Relaxed structures: Zn0.625Cd0.375Se/MgS0.9375Te0.0625 on Zn0.75Cd0.25Se(001)

Each layer is strained to the substrate's lattice, and an alloy is one quasirandom cell.

Bulk MgS0.9375Te0.0625, strained in its (001) plane (MgS0.9375Te0.0625), relaxed in r2SCAN+rVV10:
{"group": "C2", "cell": {"a": 11.528, "b": 11.528, "c": 11.196, "beta": 90.0}, "sites": [["Mg", "4c", 0.1243, 0.3743, 0.1199], ["Mg", "4c", 0.1243, 0.1257, 0.8801], ["Mg", "4c", 0.1246, 0.1254, 0.3749], ["Mg", "4c", 0.1246, 0.3746, 0.6251], ["Mg", "4c", 0.1248, 0.8749, 0.1246], ["Mg", "4c", 0.1249, 0.6252, 0.8754], ["Mg", "4c", 0.1351, 0.6149, 0.3606], ["Mg", "4c", 0.1351, 0.885, 0.6394], ["S", "2a", 0, 0.25, 0], ["S", "2a", 0, 0.75, 0], ["S", "2b", 0, 0.25, 0.5], ["S", "4c", 0.0005, 0.004, 0.2448], ["S", "4c", 0.0006, 0.496, 0.7552], ["S", "4c", 0.246, 0.2495, 0.2448], ["S", "4c", 0.2461, 0.2505, 0.7552], ["S", "4c", 0.25, 0.5, 0.999], ["S", "4c", 0.25, 0.5, 0.5004], ["Te", "2b", 0, 0.75, 0.5]]}

A superlattice of the two layers (7 Cd, 24 Mg, 23 S, 24 Se, 1 Te and 17 Zn atoms), relaxed in r2SCAN:
96
Lattice="8.1515 0 0 0 8.1515 0 0 0 34.4945" pbc="T T T"
Cd 4.094 4.082 0.727
Zn 8.146 4.096 0.729
Zn 4.087 8.147 0.689
Zn 8.145 8.132 0.721
Se 2.046 8.146 2.088
Se 6.113 8.146 2.13
Se 1.929 4.081 2.219
Se 6.234 4.081 2.264
Zn 2.008 1.997 3.534
Zn 2.011 6.155 3.543
Zn 6.157 1.996 3.59
Zn 6.153 6.156 3.598
Se 4.055 2.035 4.887
Se 4.054 6.116 4.897
Se 0.037 1.923 5.011
Se 0.036 6.228 5.015
Zn 0.052 0.001 6.551
Cd 3.993 0.003 6.572
Cd 0.063 4.075 6.551
Cd 3.989 4.072 6.564
Se 6.222 0.001 7.963
Se 6.106 4.075 8.104
Se 1.902 0 8.202
Se 2.021 4.075 8.344
Zn 1.985 1.996 9.691
Cd 6.161 1.988 9.682
Zn 1.986 6.155 9.691
Cd 6.161 6.163 9.681
Se 3.97 1.906 11.132
Se 3.97 6.245 11.134
Se 0.102 2.033 11.284
Se 0.101 6.117 11.283
Cd 4.048 4.075 12.623
Zn 0.036 0 12.687
Zn 4.031 0.001 12.674
Zn 0.047 4.075 12.683
Se 6.108 0.001 14.044
Se 2.038 0.001 14.13
Se 6.212 4.073 14.127
Se 1.954 4.074 14.21
Zn 6.132 2.015 15.497
Zn 6.129 6.134 15.494
Zn 2.023 2.016 15.557
Zn 2.031 6.133 15.553
Se 4.093 2.033 16.905
Se 8.136 2.017 16.948
Se 4.095 6.118 16.896
Se 8.138 6.134 16.939
Mg 4.084 4.078 18.448
Mg 8.146 4.08 18.464
Mg 4.085 8.149 18.457
Mg 8.146 8.147 18.498
S 2.049 4.085 19.839
S 6.106 4.085 19.854
S 2.055 8.143 19.855
S 6.1 8.143 19.87
Mg 2.062 2.041 21.223
Mg 6.094 2.041 21.233
Mg 2.049 6.111 21.253
Mg 6.106 6.11 21.263
S 0.005 2.039 22.559
S 4.075 2.04 22.637
S 0.005 6.113 22.634
S 4.075 6.113 22.659
Mg 0.003 0.039 23.973
Mg 4.077 0.007 24.042
Mg 0.003 4.037 23.973
Mg 4.077 4.07 24.042
S 2.008 0.043 25.391
S 6.148 0.043 25.389
S 2.008 4.033 25.387
S 6.147 4.033 25.385
Mg 1.879 6.111 26.694
Mg 6.277 6.111 26.694
Mg 2.037 2.041 26.862
Mg 6.119 2.041 26.862
S 0.003 2.049 28.258
S 4.078 2.042 28.276
S 0.003 6.104 28.258
Te 4.077 6.11 28.276
Mg 0.005 0.008 29.643
Mg 0.004 4.069 29.686
Mg 4.076 0.166 29.851
Mg 4.076 3.911 29.862
S 1.976 0.033 31.125
S 6.181 0.033 31.116
S 1.994 4.044 31.169
S 6.162 4.044 31.161
Mg 2.012 6.134 32.498
Mg 6.144 6.135 32.486
Mg 1.979 2.018 32.566
Mg 6.178 2.018 32.553
S 4.085 1.929 33.831
S 4.085 6.224 33.814
S 8.147 6.111 33.929
S 8.147 2.042 33.999
